Relaxed point defects in MgAl6Si4C9 (P21/c)

Each is one defect in a periodic cell, named by the atoms that it adds and removes. Nearby atoms may have rearranged, and its site needn't be the most stable one. Unless it was free, the lattice is the bulk crystal's, which may come from another functional.

Si in place of one Mg atom (Al48C72Mg7Si33, charge +1, atomic moments summing to 0.5 μB), loosely relaxed in r2SCAN:
160
Lattice="0.423 6.4865 -5.552 0.423 -6.4865 -5.552 -24.3228 0 0.0163" pbc="T T T"
Al -19.073 -0.71 -10.332
Si -23.444 0.708 -10.185
C -16.824 -0.917 -10.05
Si -14.845 -0.898 -9.937
C -11.366 -0.804 -9.713
Al -8.013 -0.734 -9.369
C -5.872 -0.739 -9.204
Si -3.937 -0.87 -9.126
C -0.788 -0.919 -8.937
C -1.103 2.567 -8.84
Al -10.422 -2.466 -8.69
Al -10.566 0.847 -8.706
C -8.465 -2.52 -8.604
Al -21.466 -0.702 -8.619
Si -21.539 2.307 -8.63
C -19.62 2.301 -8.581
C -8.668 0.898 -8.497
Al -6.179 -2.491 -8.386
C -19.381 -0.736 -8.4
Si -17.443 -0.878 -8.275
Si -5.578 0.883 -8.303
C -3.661 0.749 -8.238
Al -16.826 2.496 -8.246
C -3.453 -2.302 -8.059
C -14.405 -0.89 -8.14
Al -1.499 0.744 -8.106
Si -1.536 -2.354 -7.961
C -14.586 2.524 -8.024
Al -12.494 -0.843 -7.928
Al -12.626 2.471 -7.939
C -21.992 -2.517 -7.812
C -22.235 0.875 -7.657
Al -19.765 -2.499 -7.597
Al -19.768 3.984 -7.592
Si -19.109 0.89 -7.5
C -17.174 0.751 -7.42
C -16.956 4.176 -7.267
C -16.956 -2.315 -7.25
Si -15.045 -2.345 -7.156
Al -15.035 0.741 -7.23
Si -15.044 4.15 -7.163
Mg 0.506 -4.017 -7.018
Mg -23.745 -0.769 -6.952
Mg 0.488 2.428 -6.964
C -11.573 -2.432 -6.934
C -11.694 0.809 -6.924
C -11.575 4.055 -6.93
Si -8.213 0.908 -6.698
Al -8.222 -2.5 -6.62
C -6.302 0.943 -6.6
Al -8.221 3.966 -6.626
C -6.086 -2.488 -6.427
Si -4.151 -2.363 -6.351
C -6.088 3.988 -6.42
Al -3.479 0.734 -6.286
Si -4.16 4.124 -6.341
C -0.974 -2.381 -6.15
C -1.001 4.124 -6.159
C -1.246 0.716 -6.08
C -0.993 -5.778 -5.985
Si -21.667 -5.623 -5.94
Al -10.764 -4.089 -5.93
Al -10.627 -0.768 -5.917
Si -21.714 0.909 -5.87
Al -10.777 2.401 -5.928
Al -10.623 5.714 -5.912
C -19.8 -5.559 -5.797
Al -21.716 -2.507 -5.819
C -8.671 -0.718 -5.829
C -19.792 0.95 -5.784
Al -21.707 4.028 -5.782
C -8.654 5.765 -5.823
C -8.854 -4.137 -5.724
C -8.879 2.35 -5.72
C -19.608 -2.509 -5.63
Al -6.424 -0.734 -5.62
C -19.614 4.003 -5.619
Si -17.649 4.087 -5.572
Al -6.49 5.714 -5.596
Al -16.978 -5.712 -5.483
Si -5.822 -4.074 -5.502
C -3.876 -3.993 -5.455
Si -17.675 -2.37 -5.546
Al -17.073 0.743 -5.462
Si -5.793 2.361 -5.534
C -3.875 2.492 -5.452
C -14.591 -2.345 -5.359
C -14.615 4.143 -5.354
C -14.815 -5.761 -5.257
Al -1.789 -4.022 -5.277
C -3.643 -0.945 -5.28
Al -1.787 2.501 -5.281
C -3.641 5.564 -5.291
Al -12.841 -5.711 -5.168
Al -12.691 -2.395 -5.152
Si -1.73 -0.91 -5.192
C -14.797 0.723 -5.248
Al -12.837 0.773 -5.161
Si -1.742 5.589 -5.191
Al -12.704 4.094 -5.148
C -22.209 -0.73 -5.016
C -22.434 5.844 -5.038
C -22.53 -4.215 -4.931
C -22.487 2.376 -4.926
Al -19.943 -0.744 -4.818
Si -19.308 -4.12 -4.724
Si -19.313 2.373 -4.72
C -17.386 -3.989 -4.649
C -17.381 2.503 -4.649
Al -15.236 -3.964 -4.458
C -17.174 -0.941 -4.486
Al -15.246 2.503 -4.462
Si -15.259 -0.9 -4.387
C -11.778 -0.803 -4.156
Mg 0.267 0.791 -4.174
C -11.902 -4.051 -4.149
Mg 0.296 -2.488 -4.142
C -11.899 2.437 -4.145
Mg -24.003 4.025 -4.149
Si -8.424 -4.139 -3.912
Si -8.422 2.351 -3.922
C -6.519 -4.173 -3.809
Al -8.43 -0.743 -3.84
C -6.51 2.319 -3.826
C -6.297 -0.737 -3.662
Si -4.365 -0.876 -3.581
Al -3.702 -3.977 -3.48
Al -3.72 2.497 -3.484
C -1.204 -0.873 -3.36
C -1.475 2.499 -3.277
Al -10.972 0.847 -3.152
Al -10.844 -2.467 -3.138
C -8.891 -2.519 -3.055
Al -21.893 -0.738 -3.051
Si -21.932 2.34 -3.13
C -20.016 2.303 -3.02
C -19.799 -0.748 -2.851
C -9.063 0.895 -2.938
Al -6.585 -2.492 -2.826
Si -17.882 -0.883 -2.779
Si -6.028 0.885 -2.796
C -4.078 0.739 -2.659
Al -17.272 2.5 -2.692
C -14.805 -0.894 -2.585
C -3.904 -2.291 -2.501
C -15.005 2.526 -2.475
Si -1.986 -2.33 -2.41
Al -12.904 -0.841 -2.376
Al -1.998 0.731 -2.431
Al -13.045 2.471 -2.39
C -22.431 -2.515 -2.24
C -22.671 0.881 -2.174
Si -19.509 0.878 -1.963
C -17.589 0.742 -1.88
Al -15.451 0.738 -1.71
Mg -24.175 -0.85 -1.45
C -12.106 0.809 -1.368
Si -8.624 0.903 -1.14
C -6.648 0.925 -1.026
Al -4.415 0.717 -0.728

Si in place of one Al atom (Al95C144Mg16Si65, charge +1), relaxed in r2SCAN:
320
Lattice="0.8459 6.4865 -11.104 0.8459 -6.4865 -11.104 -24.3228 0 0.0163" pbc="T T T"
Mg 1.549 0.795 -20.824
Al -7.161 -0.736 -20.495
C -5.026 -0.743 -20.312
Si -3.102 -0.878 -20.23
C 0.085 -0.883 -20.035
Al -9.714 0.846 -19.813
Al -20.621 -0.738 -19.691
C -7.813 0.896 -19.603
C -18.531 -0.747 -19.51
Si -16.608 -0.883 -19.432
Si -4.743 0.877 -19.413
C -2.818 0.745 -19.333
C -13.537 -0.898 -19.242
Al -0.734 0.735 -19.157
Al -11.635 -0.848 -19.032
C -21.428 0.887 -18.808
Si -18.237 0.872 -18.616
C -16.319 0.739 -18.535
Al -14.187 0.732 -18.351
Mg -22.909 -0.792 -18.022
C -10.843 0.808 -18.03
Si -7.362 0.903 -17.802
Al -7.372 -2.507 -17.72
C -5.446 0.937 -17.703
C -5.238 -2.499 -17.536
Si -3.314 -2.364 -17.454
Al -2.693 0.735 -17.367
C -0.126 -2.36 -17.259
C -0.4 0.727 -17.167
Al -9.781 -0.773 -17.018
Si -20.861 0.906 -17.013
Al -9.927 2.397 -17.037
Al -20.837 -2.512 -16.913
C -7.821 -0.718 -16.934
C -18.958 0.943 -16.916
C -8.026 2.349 -16.827
C -18.748 -2.503 -16.732
Si -16.822 -2.368 -16.655
Al -5.577 -0.745 -16.719
Al -16.19 0.742 -16.576
Si -4.955 2.368 -16.638
C -3.031 2.5 -16.559
C -13.748 -2.35 -16.466
C -2.8 -0.949 -16.38
C -13.954 0.718 -16.358
Al -0.949 2.511 -16.378
Al -11.847 -2.398 -16.256
Si -0.887 -0.901 -16.3
Al -11.99 0.77 -16.274
C -21.359 -0.698 -16.126
C -21.55 2.453 -16.079
Al -19.084 -0.737 -15.922
Si -18.457 2.347 -15.831
C -16.542 2.5 -15.759
C -16.327 -0.939 -15.59
Al -14.394 2.504 -15.571
Si -14.411 -0.906 -15.49
C -11.054 -4.053 -15.254
C -10.935 -0.808 -15.264
Mg 1.122 0.789 -15.267
C -11.056 2.434 -15.254
Mg -23.129 -2.458 -15.24
Mg -23.13 4.041 -15.249
Si -7.574 -4.146 -15.027
Si -7.574 2.341 -15.027
C -5.658 -4.181 -14.927
Al -7.584 -0.736 -14.943
C -5.657 2.307 -14.927
C -5.449 -0.743 -14.76
Si -3.525 -0.876 -14.679
Al -2.901 -3.977 -14.592
Al -2.904 2.511 -14.593
C -0.34 -0.885 -14.484
C -0.624 -3.964 -14.397
C -0.612 2.524 -14.395
Al -10.137 0.845 -14.26
Si -21.091 -4.155 -14.22
Al -9.993 -2.472 -14.242
C -8.034 -2.524 -14.16
Si -21.076 2.36 -14.21
Al -9.994 4.015 -14.243
C -8.034 3.963 -14.159
C -19.177 -4.197 -14.137
Al -21.042 -0.734 -14.14
C -8.236 0.896 -14.051
C -19.171 2.292 -14.132
C -18.954 -0.747 -13.957
Al -5.785 -2.497 -13.944
Si -17.032 -0.88 -13.88
Si -5.164 0.878 -13.861
Al -5.787 3.99 -13.943
Al -16.407 -3.99 -13.797
C -3.24 0.747 -13.783
Al -16.406 2.494 -13.795
C -13.96 -0.898 -13.69
C -14.163 -3.965 -13.582
C -3.015 -2.291 -13.604
Al -1.155 0.736 -13.605
C -14.166 2.522 -13.583
C -3.012 4.195 -13.603
Al -12.201 -4.016 -13.497
Si -1.103 -2.341 -13.522
Al -12.058 -0.848 -13.48
Al -12.202 2.47 -13.496
Si -1.099 4.148 -13.523
C -21.57 -2.527 -13.354
C -21.854 0.893 -13.276
C -21.566 3.966 -13.349
Al -19.3 -2.512 -13.15
Si -18.669 0.873 -13.06
Al -19.283 3.976 -13.139
C -16.747 0.741 -12.98
C -16.538 -2.307 -12.814
Al -14.611 0.732 -12.797
C -16.542 4.177 -12.812
Si -14.623 -2.343 -12.715
Si -14.625 4.144 -12.714
Mg 0.909 -4.037 -12.497
C -11.147 -2.436 -12.486
Mg -23.338 -0.791 -12.473
C -11.265 0.808 -12.477
Mg 0.916 2.451 -12.495
C -11.148 4.05 -12.488
Si -7.785 -5.584 -12.25
Si -7.785 0.904 -12.251
C -5.87 -5.549 -12.151
Al -7.795 -2.507 -12.168
C -5.87 0.938 -12.152
Al -7.795 3.98 -12.168
C -5.662 -2.499 -11.985
C -5.66 3.988 -11.985
Si -3.738 -2.365 -11.903
Si -3.735 4.122 -11.902
Al -3.113 -5.753 -11.814
Al -3.11 0.736 -11.816
C -0.555 -2.36 -11.707
C -0.549 4.128 -11.708
C -0.835 -5.767 -11.617
C -0.835 0.72 -11.618
Al -10.349 -4.09 -11.484
Al -10.204 -0.773 -11.466
Al -10.348 2.397 -11.484
Al -10.204 5.714 -11.466
Si -21.305 -5.583 -11.437
C -19.392 -5.535 -11.36
Al -21.255 -2.507 -11.363
C -8.245 -0.718 -11.383
Si -21.307 0.908 -11.445
C -19.394 0.949 -11.362
Al -21.254 3.979 -11.362
C -8.245 5.768 -11.382
C -8.448 -4.138 -11.275
C -8.448 2.349 -11.275
C -19.165 -2.5 -11.183
Al -5.998 -0.744 -11.169
C -19.165 3.986 -11.176
Al -5.997 5.742 -11.167
Si -5.377 -4.119 -11.086
Si -17.244 -2.368 -11.105
Si -5.376 2.367 -11.086
Si -17.243 4.118 -11.099
Al -16.616 -5.744 -11.02
C -3.455 -3.987 -11.006
Al -16.616 0.744 -11.021
C -3.454 2.5 -11.006
C -14.172 -2.349 -10.914
C -14.172 4.137 -10.916
C -14.375 -5.77 -10.806
Al -1.372 -3.981 -10.828
C -3.228 -0.95 -10.829
C -14.375 0.716 -10.806
Al -1.368 2.509 -10.828
C -3.227 5.536 -10.826
Al -12.413 -5.717 -10.721
Al -12.27 -2.398 -10.704
Si -1.316 -0.901 -10.748
Al -12.413 0.77 -10.721
Al -12.27 4.089 -10.705
Si -1.313 5.583 -10.746
C -21.78 -0.723 -10.566
C -21.78 5.768 -10.571
C -22.064 -4.114 -10.462
C -22.067 2.359 -10.48
Al -19.513 -0.736 -10.375
Al -19.511 5.753 -10.372
Si -18.88 -4.121 -10.288
Si -18.882 2.362 -10.284
C -16.958 -3.989 -10.205
C -16.957 2.497 -10.204
Al -14.821 -3.98 -10.024
C -16.748 -0.939 -10.039
Al -14.82 2.506 -10.021
C -16.748 5.547 -10.036
Si -14.833 -0.905 -9.938
Si -14.833 5.581 -9.938
C -11.477 -4.053 -9.701
Mg -23.56 -2.453 -9.713
C -11.359 -0.809 -9.71
Mg 0.702 0.794 -9.722
C -11.476 2.434 -9.702
Mg -23.546 4.034 -9.694
C -11.358 5.677 -9.711
Si -7.996 -4.146 -9.475
Si -7.996 2.342 -9.475
C -6.08 -4.18 -9.376
Al -8.007 -0.735 -9.392
C -6.081 2.307 -9.375
C -5.873 -0.743 -9.21
Si -3.95 -0.878 -9.128
Al -3.327 -3.976 -9.04
Al -3.324 2.512 -9.04
C -0.762 -0.886 -8.931
C -1.043 -3.962 -8.84
C -1.046 2.525 -8.841
Al -10.416 -2.472 -8.691
Al -10.56 0.846 -8.709
Si -21.52 2.339 -8.666
Al -10.414 4.014 -8.691
Si -21.503 -4.156 -8.649
C -19.596 -4.196 -8.582
C -8.457 -2.524 -8.608
Al -21.455 -0.733 -8.573
C -19.605 2.29 -8.584
C -8.456 3.963 -8.607
C -8.66 0.896 -8.499
Al -6.21 -2.497 -8.392
C -19.376 -0.744 -8.406
Al -6.209 3.99 -8.391
Si -17.453 -0.871 -8.333
Si -5.589 0.877 -8.31
Al -16.822 -3.997 -8.248
C -3.666 0.746 -8.232
Al -16.828 2.497 -8.246
C -3.44 -2.291 -8.052
C -14.389 -0.9 -8.135
Al -1.584 0.739 -8.056
C -14.592 -3.962 -8.029
Si -1.528 -2.341 -7.971
C -14.586 2.521 -8.029
Si -1.525 4.148 -7.97
C -3.439 4.196 -8.05
Al -12.627 -4.016 -7.945
Al -12.485 -0.848 -7.928
Al -12.624 2.471 -7.945
C -21.995 3.962 -7.795
C -21.956 -2.523 -7.707
C -22.277 0.877 -7.705
Al -19.656 -2.513 -7.596
Al -19.727 3.976 -7.595
Si -19.089 0.879 -7.512
C -17.168 0.743 -7.429
C -16.985 -2.311 -7.264
C -16.961 4.177 -7.26
Si -15.052 -2.343 -7.161
Al -15.033 0.734 -7.246
Si -15.045 4.144 -7.162
Mg 0.469 -4.049 -6.945
C -11.573 -2.436 -6.936
Mg -23.786 -0.778 -6.927
C -11.689 0.807 -6.926
Mg 0.491 2.444 -6.943
C -11.569 4.05 -6.935
Si -8.208 0.903 -6.699
Al -8.22 -2.506 -6.616
C -6.292 0.938 -6.599
C -6.086 -2.498 -6.433
Si -4.162 -2.363 -6.351
Al -3.539 0.734 -6.266
C -0.977 -2.359 -6.156
C -1.255 0.717 -6.068
Al -10.629 -0.773 -5.914
Si -21.715 0.88 -5.906
Al -10.772 2.396 -5.932
Si -21.655 -2.487 -5.834
C -8.669 -0.718 -5.831
C -19.81 0.941 -5.809
C -8.871 2.348 -5.723
C -19.648 -2.522 -5.623
Al -6.422 -0.744 -5.615
Si -17.662 -2.376 -5.548
Al -17.034 0.748 -5.471
Si -5.8 2.368 -5.533
C -3.877 2.499 -5.455
C -14.602 -2.35 -5.362
C -3.651 -0.95 -5.276
C -14.804 0.715 -5.253
Al -1.795 2.509 -5.283
Al -12.695 -2.398 -5.153
Si -1.74 -0.902 -5.195
Al -12.838 0.771 -5.169
C -22.159 -0.813 -5.062
C -22.484 2.325 -4.93
Al -19.872 -0.736 -4.81
Si -19.305 2.363 -4.733
C -17.382 2.498 -4.653
C -17.196 -0.939 -4.49
Al -15.245 2.507 -4.468
Si -15.263 -0.905 -4.388
C -11.784 -0.809 -4.159
Mg 0.249 0.82 -4.152
Al -8.43 -0.736 -3.84
C -6.295 -0.744 -3.656
Si -4.371 -0.878 -3.574
C -1.184 -0.88 -3.382
Al -10.984 0.846 -3.156
Al -21.878 -0.751 -3.036
C -9.083 0.896 -2.947
Si -17.878 -0.878 -2.767
C -19.801 -0.745 -2.849
Si -6.011 0.877 -2.757
C -4.089 0.745 -2.678
C -14.812 -0.898 -2.59
Al -2.008 0.736 -2.497
Al -12.908 -0.848 -2.377
C -22.697 0.879 -2.159
Si -19.516 0.88 -1.956
C -17.592 0.742 -1.876
Al -15.456 0.735 -1.693
Mg -24.176 -0.789 -1.365
C -12.111 0.807 -1.374

Al in place of one Mg atom (Al97C144Mg15Si64, charge +1), relaxed in r2SCAN:
320
Lattice="0.8459 6.4865 -11.104 0.8459 -6.4865 -11.104 -24.3228 0 0.0163" pbc="T T T"
Al -22.689 0.657 -20.944
Al -7.172 -0.732 -20.487
C -5.029 -0.738 -20.313
Si -3.101 -0.867 -20.236
C 0.119 -0.838 -20.074
Al -9.725 0.845 -19.814
Al -20.592 -0.746 -19.736
C -7.824 0.9 -19.604
C -18.53 -0.749 -19.504
Si -16.601 -0.885 -19.389
Si -4.741 0.883 -19.413
C -13.561 -0.9 -19.251
C -2.818 0.754 -19.343
Al -0.709 0.756 -19.175
Al -11.652 -0.848 -19.038
C -21.452 0.862 -18.851
Si -18.256 0.878 -18.612
C -16.328 0.742 -18.526
Al -14.193 0.736 -18.346
Mg -22.885 -0.801 -18.025
C -10.851 0.805 -18.033
Si -7.367 0.906 -17.804
Al -7.376 -2.502 -17.721
C -5.453 0.942 -17.708
C -5.234 -2.494 -17.542
Si -3.306 -2.355 -17.458
Al -2.672 0.74 -17.379
C -0.123 -2.353 -17.266
C -0.409 0.723 -17.183
Al -9.788 -0.771 -17.022
Si -20.904 0.895 -17.001
Al -9.932 2.396 -17.038
Al -20.838 -2.516 -16.916
C -7.828 -0.715 -16.938
C -18.991 0.947 -16.922
C -8.032 2.351 -16.829
C -18.748 -2.502 -16.734
Al -5.571 -0.74 -16.724
Si -16.83 -2.372 -16.65
Al -16.199 0.74 -16.567
Si -4.956 2.369 -16.641
C -3.034 2.501 -16.564
C -13.751 -2.353 -16.465
C -2.801 -0.942 -16.384
C -13.956 0.714 -16.356
Al -0.943 2.513 -16.385
Al -11.85 -2.4 -16.256
Si -0.885 -0.898 -16.303
Al -11.996 0.771 -16.273
C -21.364 -0.726 -16.126
C -21.656 2.355 -16.039
Al -19.107 -0.738 -15.927
Si -18.474 2.362 -15.843
C -16.546 2.493 -15.759
C -16.332 -0.943 -15.588
Al -14.407 2.505 -15.573
Si -14.418 -0.909 -15.489
C -11.051 -4.055 -15.252
C -10.939 -0.809 -15.265
Mg 1.122 0.795 -15.271
C -11.057 2.436 -15.254
Mg -23.116 -2.45 -15.242
Mg -23.128 4.04 -15.249
Si -7.578 -4.138 -15.031
Si -7.576 2.343 -15.03
C -5.666 -4.167 -14.936
Al -7.584 -0.731 -14.948
C -5.663 2.31 -14.931
C -5.45 -0.737 -14.766
Si -3.523 -0.872 -14.682
Al -2.869 -3.977 -14.587
Al -2.896 2.508 -14.598
C -0.342 -0.883 -14.486
C -0.638 -3.97 -14.382
C -0.633 2.524 -14.397
Al -10.141 0.846 -14.262
Si -21.096 -4.159 -14.22
Al -9.996 -2.469 -14.245
C -8.036 -2.519 -14.162
Si -21.104 2.335 -14.219
Al -9.999 4.015 -14.245
C -8.039 3.966 -14.163
C -19.181 -4.198 -14.135
Al -21.055 -0.739 -14.134
C -8.241 0.898 -14.054
C -19.189 2.29 -14.139
C -18.964 -0.751 -13.959
Al -5.784 -2.487 -13.948
Si -17.043 -0.884 -13.879
Si -5.167 0.883 -13.863
Al -5.78 3.992 -13.946
Al -16.426 -3.993 -13.799
C -3.247 0.749 -13.782
Al -16.422 2.49 -13.803
C -13.965 -0.9 -13.689
C -14.165 -3.965 -13.582
C -3.018 -2.288 -13.606
Al -1.156 0.736 -13.605
C -14.166 2.519 -13.582
C -3.031 4.192 -13.609
Al -12.204 -4.015 -13.499
Si -1.1 -2.338 -13.517
Al -12.063 -0.848 -13.48
Al -12.207 2.469 -13.498
Si -1.114 4.145 -13.525
C -21.577 -2.536 -13.343
C -21.865 0.882 -13.258
C -21.571 3.966 -13.34
Al -19.322 -2.515 -13.146
Si -18.683 0.873 -13.065
Al -19.341 3.976 -13.15
C -16.756 0.738 -12.983
C -16.546 -2.312 -12.812
Al -14.622 0.732 -12.799
C -16.538 4.173 -12.82
Si -14.631 -2.345 -12.715
Si -14.627 4.14 -12.72
C -11.263 -5.679 -12.475
Mg 0.915 -4.06 -12.5
C -11.145 -2.437 -12.487
Mg -23.338 -0.794 -12.464
C -11.268 0.808 -12.479
Mg 0.919 2.458 -12.497
C -11.152 4.054 -12.485
Si -7.789 0.906 -12.254
Si -7.774 -5.583 -12.248
Al -7.801 -2.497 -12.173
C -5.875 0.944 -12.153
Al -7.8 3.973 -12.177
C -5.808 -5.554 -12.138
C -5.666 -2.487 -11.988
C -5.665 3.99 -11.986
Si -3.733 -2.36 -11.906
Si -3.739 4.123 -11.904
Al -3.478 -5.758 -11.831
Al -3.105 0.738 -11.816
C -0.56 -2.373 -11.701
C -0.577 4.128 -11.716
C -0.845 0.717 -11.617
C -0.633 -5.766 -11.547
Al -10.344 -4.091 -11.486
Al -10.21 -0.769 -11.468
Al -10.357 2.398 -11.485
Al -10.207 5.714 -11.467
Si -21.301 -5.635 -11.442
C -19.402 -5.562 -11.355
Al -21.289 -2.53 -11.354
C -8.251 -0.714 -11.385
Si -21.317 0.905 -11.445
C -19.401 0.946 -11.362
C -8.238 5.771 -11.384
C -8.435 -4.139 -11.279
C -8.455 2.351 -11.277
Al -21.269 4.026 -11.332
C -19.188 -2.514 -11.179
Al -6 -0.735 -11.167
C -19.182 3.99 -11.18
Al -6.047 5.723 -11.16
Si -5.398 -4.077 -11.067
Si -17.257 -2.373 -11.105
Si -5.38 2.37 -11.085
Si -17.237 4.081 -11.123
Al -16.579 -5.725 -11.035
C -3.459 -3.982 -11.006
Al -16.635 0.734 -11.025
C -3.46 2.504 -11.006
C -14.176 -2.351 -10.915
C -14.196 4.139 -10.911
C -14.392 -5.772 -10.81
Al -1.371 -4.023 -10.838
C -3.235 -0.947 -10.828
C -14.382 0.713 -10.807
Al -1.372 2.51 -10.836
C -3.224 5.557 -10.84
Si -1.319 5.614 -10.78
Al -12.423 -5.715 -10.725
Al -12.274 -2.399 -10.707
Si -1.32 -0.909 -10.747
Al -12.422 0.769 -10.724
Al -12.286 4.09 -10.706
C -21.792 -0.728 -10.575
C -21.98 5.795 -10.565
C -22.115 -4.198 -10.464
C -22.069 2.366 -10.483
Al -19.539 -0.744 -10.377
Si -18.89 -4.131 -10.287
Si -18.901 2.36 -10.286
Al -19.15 5.764 -10.343
C -16.968 -3.993 -10.205
C -16.969 2.489 -10.205
Al -14.827 -3.974 -10.017
C -16.758 -0.946 -10.04
Al -14.831 2.496 -10.02
C -16.824 5.556 -10.049
Si -14.843 -0.907 -9.939
Si -14.857 5.583 -9.943
C -11.48 -4.054 -9.707
Mg 0.741 -2.476 -9.699
C -11.364 -0.808 -9.713
Mg 0.701 0.79 -9.725
C -11.485 2.437 -9.705
Mg -23.556 4.024 -9.716
C -11.368 5.679 -9.717
Si -8.004 -4.14 -9.47
Si -8.002 2.344 -9.477
C -6.093 -4.172 -9.369
Al -8.013 -0.731 -9.393
C -6.088 2.312 -9.377
C -5.879 -0.736 -9.209
Si -3.954 -0.869 -9.127
Al -3.308 -3.967 -9.039
Al -3.312 2.522 -9.04
C -0.773 -0.875 -8.932
C -1.062 -3.945 -8.845
C -1.05 2.541 -8.846
Si -21.528 -4.166 -8.667
Al -10.425 -2.468 -8.693
Al -10.568 0.848 -8.712
Si -21.527 2.336 -8.669
Al -10.427 4.016 -8.693
C -19.613 -4.202 -8.589
C -8.466 -2.519 -8.609
Al -21.485 -0.746 -8.586
C -19.609 2.286 -8.585
C -8.466 3.966 -8.609
C -8.667 0.901 -8.501
Al -6.213 -2.488 -8.388
C -19.389 -0.753 -8.41
Al -6.215 3.994 -8.394
Si -17.467 -0.885 -8.332
Si -5.591 0.885 -8.31
Al -16.839 -3.992 -8.246
C -3.669 0.756 -8.233
Al -16.847 2.487 -8.245
C -3.448 -2.283 -8.051
C -14.39 -0.899 -8.139
Al -1.579 0.746 -8.056
C -3.42 4.215 -8.057
C -14.592 -3.966 -8.03
Si -1.535 -2.323 -7.966
C -14.593 2.519 -8.031
Si -1.506 4.166 -7.977
Al -12.631 -4.015 -7.947
Al -12.49 -0.846 -7.929
Al -12.633 2.468 -7.947
C -22.005 -2.543 -7.806
C -21.988 3.968 -7.806
C -22.287 0.881 -7.706
Al -19.736 -2.516 -7.602
Al -19.745 3.969 -7.596
Si -19.105 0.869 -7.513
C -17.178 0.734 -7.43
C -16.969 -2.311 -7.263
C -16.961 4.166 -7.253
Si -15.055 -2.342 -7.163
Al -15.045 0.731 -7.245
Si -15.05 4.135 -7.159
Mg 0.484 -4.032 -6.957
C -11.576 -2.436 -6.938
Mg -23.764 -0.785 -6.913
C -11.692 0.809 -6.927
Mg 0.494 2.446 -6.944
C -11.579 4.054 -6.94
Si -8.211 0.909 -6.701
Al -8.224 -2.504 -6.616
C -6.297 0.946 -6.601
C -6.091 -2.494 -6.432
Si -4.165 -2.36 -6.35
Al -3.528 0.742 -6.266
C -0.984 -2.348 -6.153
C -1.267 0.726 -6.067
Al -10.634 -0.771 -5.918
Si -21.735 0.9 -5.892
Al -10.779 2.399 -5.935
Al -21.69 -2.513 -5.816
C -8.675 -0.713 -5.834
C -19.819 0.945 -5.81
C -8.878 2.353 -5.726
C -19.598 -2.504 -5.636
Si -17.676 -2.373 -5.555
Al -6.422 -0.738 -5.62
Al -17.057 0.739 -5.471
Si -5.795 2.375 -5.538
C -3.876 2.507 -5.453
C -14.6 -2.352 -5.364
C -3.659 -0.942 -5.276
C -14.802 0.714 -5.254
Al -1.786 2.512 -5.276
Al -12.699 -2.396 -5.154
Si -1.745 -0.893 -5.186
Al -12.842 0.771 -5.17
C -22.211 -0.725 -5.027
C -22.496 2.354 -4.929
Al -19.947 -0.741 -4.826
Si -19.314 2.36 -4.735
C -17.388 2.494 -4.653
C -17.178 -0.945 -4.488
Al -15.255 2.501 -4.469
Si -15.264 -0.907 -4.389
C -11.78 -0.806 -4.158
Mg 0.265 0.796 -4.158
Al -8.433 -0.737 -3.845
C -6.3 -0.737 -3.661
Si -4.37 -0.877 -3.575
C -1.207 -0.873 -3.366
Al -10.978 0.847 -3.153
Al -21.897 -0.738 -3.043
C -19.805 -0.753 -2.858
C -9.07 0.899 -2.94
Si -17.888 -0.887 -2.781
Si -6.023 0.887 -2.794
C -4.086 0.745 -2.67
C -14.808 -0.901 -2.588
Al -12.907 -0.846 -2.378
Al -2.007 0.74 -2.423
C -22.69 0.874 -2.154
Si -19.525 0.869 -1.963
C -17.599 0.735 -1.881
Al -15.461 0.733 -1.708
Mg -24.184 -0.804 -1.388
